Relaxed structures from a DFT study of atomic H adsorbed on Si-terminated C54-TiSi2(111) precovered with 15.4 Si per nm²

They can include metastable forms and reference structures, such as a clean host or a free molecule. Learned potentials proposed many of the starting structures, and made any amorphous part.

A slab (HSi92Ti32), relaxed in rev-vdW-DF2 with the first 40 atoms held:
125
Lattice="13.9682 0 0 -5.9337 13.0041 0 0 0 25" pbc="T T F"
Si 10.981 0.555 6
Si 1.509 2.181 6
Si 6.006 3.806 6
Si 10.502 5.432 6
Si 1.03 7.057 6
Si 5.526 8.683 6
Si -3.946 10.308 6
Si 0.551 11.934 6
Si 8.08 1.548 6.934
Si -1.392 3.174 6.934
Si 3.104 4.799 6.934
Si 7.601 6.425 6.934
Si -1.871 8.05 6.934
Si 2.625 9.676 6.934
Si 7.122 11.301 6.934
Si -2.35 12.927 6.934
Ti 13.449 0.798 7.256
Ti 3.977 2.423 7.256
Ti 8.473 4.049 7.256
Ti -0.999 5.674 7.256
Ti 3.498 7.3 7.256
Ti 7.994 8.925 7.256
Ti -1.478 10.551 7.256
Ti 3.019 12.176 7.256
Ti 6.051 0.165 8.19
Ti 10.548 1.791 8.19
Ti 1.076 3.416 8.19
Ti 5.572 5.042 8.19
Ti 10.068 6.667 8.19
Ti 0.597 8.293 8.19
Ti 5.093 9.918 8.19
Ti -4.379 11.544 8.19
Si 1.948 1.04 8.512
Si 6.445 2.666 8.512
Si 10.941 4.291 8.512
Si 1.469 5.917 8.512
Si 5.965 7.542 8.512
Si -3.506 9.168 8.512
Si 0.99 10.793 8.512
Si 5.486 12.419 8.512
Si 8.504 0.439 9.414
Si 13.007 2.052 9.423
Si 3.503 3.7 9.432
Si 8.026 5.316 9.406
Si -1.455 6.946 9.437
Si 3.059 8.572 9.409
Si 7.573 10.181 9.434
Si -1.92 11.822 9.425
Si 4.308 1.285 9.72
Si 8.797 2.932 9.667
Si -0.665 4.552 9.719
Si 3.835 6.189 9.683
Si 8.348 7.785 9.713
Si -1.133 9.424 9.658
Si 3.348 11.073 9.685
Si 7.867 12.668 9.729
Si 5.909 3.88 10.619
Si 5.466 8.737 10.628
Si 10.929 0.593 10.663
Si 1.419 2.238 10.666
Si 10.457 5.48 10.706
Si 0.979 7.117 10.651
Si -4.008 10.345 10.667
Si 0.516 12.038 10.793
Ti 6.774 1.524 10.916
Ti 11.275 3.079 10.971
Ti 6.329 6.352 10.98
Ti 1.354 9.63 10.951
Ti 5.879 11.207 11.021
Ti 1.83 4.738 11.107
Ti -3.12 7.974 11.116
Ti -3.596 12.858 11.064
Ti -1.538 10.653 11.832
Ti 3.846 2.542 11.93
Ti 8.348 4.112 11.948
Ti 3.386 7.41 11.924
Ti 13.352 0.843 11.995
Si 9.184 1.738 12.046
Ti -1.083 5.785 12
Ti 7.909 8.966 11.953
Si 3.821 9.924 12.049
Ti 2.978 12.277 11.957
Si -0.261 3.377 12.132
Si 4.294 5.084 12.054
Si 8.742 6.63 12.142
Si -0.637 8.317 12.052
Si 4.802 0.19 12.23
Si 8.337 11.495 12.22
Si 6.435 2.628 13.128
Si 10.974 4.319 13.135
Si 5.908 7.594 13.125
Si 1.109 11.011 13.15
Si 5.493 12.423 13.21
Si 1.924 1.115 13.264
Si 6.563 5.195 13.388
Si 1.687 6.042 13.379
Si 1.628 8.684 13.382
Si -3.16 9.233 13.372
Si 6.101 10.04 13.437
Si -3.149 11.679 13.446
Si 11.556 2.06 13.519
Si 2.058 3.579 13.549
Si -2.769 6.773 13.634
Si 4.487 3.911 14.231
Si -0.257 7.26 14.212
Si 9.513 1.015 14.322
Si -0.105 2.271 14.392
Si 9.024 4.925 14.39
Si 3.839 9.095 14.404
Si 8.677 10.251 14.395
Si 4.008 6.716 14.543
Si 8.246 7.869 14.463
Si -0.776 11.182 14.492
Si 3.486 11.688 14.548
Si 7.833 12.803 14.549
Si 4.684 0.491 14.673
Si 8.092 2.809 14.936
Si -1.549 9.032 15.187
Si 6.344 6.537 15.368
Si -3.574 12.994 15.371
Si 5.966 11.357 15.456
Si 5.808 2.417 15.611
Si 2.579 5.003 15.566
Si 9.945 6.686 15.679
H -2.037 8.743 16.58

A slab (Si92Ti32), relaxed in rev-vdW-DF2 with the first 40 atoms held:
124
Lattice="13.9682 0 0 -5.9337 13.0041 0 0 0 25" pbc="T T F"
Si 10.981 0.555 6
Si 1.509 2.181 6
Si 6.006 3.806 6
Si 10.502 5.432 6
Si 1.03 7.057 6
Si 5.526 8.683 6
Si -3.946 10.308 6
Si 0.551 11.934 6
Si 8.08 1.548 6.934
Si -1.392 3.174 6.934
Si 3.104 4.799 6.934
Si 7.601 6.425 6.934
Si -1.871 8.05 6.934
Si 2.625 9.676 6.934
Si 7.122 11.301 6.934
Si -2.35 12.927 6.934
Ti 13.449 0.798 7.256
Ti 3.977 2.423 7.256
Ti 8.473 4.049 7.256
Ti -0.999 5.674 7.256
Ti 3.498 7.3 7.256
Ti 7.994 8.925 7.256
Ti -1.478 10.551 7.256
Ti 3.019 12.176 7.256
Ti 6.051 0.165 8.19
Ti 10.548 1.791 8.19
Ti 1.076 3.416 8.19
Ti 5.572 5.042 8.19
Ti 10.068 6.667 8.19
Ti 0.597 8.293 8.19
Ti 5.093 9.918 8.19
Ti -4.379 11.544 8.19
Si 1.948 1.04 8.512
Si 6.445 2.666 8.512
Si 10.941 4.291 8.512
Si 1.469 5.917 8.512
Si 5.965 7.542 8.512
Si -3.506 9.168 8.512
Si 0.99 10.793 8.512
Si 5.486 12.419 8.512
Si 8.506 0.444 9.409
Si 13.013 2.058 9.421
Si 3.502 3.697 9.439
Si 8.023 5.319 9.406
Si -1.439 6.938 9.433
Si 3.049 8.575 9.411
Si 7.559 10.184 9.426
Si -1.922 11.818 9.425
Si 4.307 1.297 9.719
Si 8.799 2.936 9.667
Si -0.663 4.552 9.701
Si 3.834 6.192 9.686
Si 8.34 7.79 9.705
Si -1.141 9.423 9.678
Si 3.353 11.071 9.68
Si 7.86 12.67 9.72
Si 5.925 3.875 10.62
Si 0.973 7.12 10.641
Si 5.463 8.739 10.625
Si -4.014 10.347 10.646
Si 10.936 0.608 10.651
Si 1.431 2.24 10.663
Si 10.453 5.474 10.694
Si 0.562 12.011 10.762
Ti 6.779 1.509 10.934
Ti 11.285 3.091 10.973
Ti 6.319 6.356 10.975
Ti -3.135 7.961 11.036
Ti 1.357 9.625 10.988
Ti 5.862 11.213 11.013
Ti -3.619 12.852 11.043
Ti 1.822 4.739 11.095
Ti 3.386 7.409 11.925
Ti -1.571 10.616 11.888
Ti 3.02 12.293 11.931
Ti 13.336 0.868 11.974
Si 9.199 1.75 12.034
Ti 3.897 2.474 12.012
Ti 8.369 4.113 11.951
Ti -1.066 5.792 11.957
Ti 7.921 8.965 11.961
Si 4.785 0.113 12.113
Si -0.255 3.391 12.121
Si 4.291 5.065 12.054
Si 8.739 6.623 12.129
Si 3.816 9.917 12.058
Si -0.655 8.32 12.15
Si 8.305 11.519 12.183
Si 6.45 2.687 13.135
Si 11.027 4.361 13.143
Si 5.898 7.612 13.125
Si 1.898 1.103 13.241
Si -3.462 9.211 13.196
Si 1.266 11.025 13.222
Si 5.489 12.45 13.199
Si 1.601 6.046 13.327
Si 6.585 5.226 13.352
Si 1.623 8.658 13.421
Si 6.118 10.065 13.425
Si -3.299 11.673 13.409
Si 11.535 2.073 13.511
Si 2.05 3.583 13.532
Si -2.696 6.841 13.618
Si 9.497 1.023 14.308
Si 4.463 3.982 14.251
Si -0.708 11.682 14.267
Si -0.139 2.343 14.377
Si 9.075 4.977 14.39
Si -0.273 7.247 14.4
Si 3.871 9.059 14.405
Si 8.545 10.261 14.436
Si 4.438 0.932 14.511
Si 3.983 6.65 14.508
Si 8.239 7.847 14.478
Si -1.498 9.442 14.528
Si 7.888 12.912 14.536
Si 3.489 11.698 14.566
Si 8.104 2.851 14.9
Si 6.328 6.503 15.351
Si 6.008 11.418 15.445
Si -3.623 12.903 15.389
Si 2.425 5.058 15.528
Si 5.798 2.556 15.663
Si 10.021 6.755 15.661
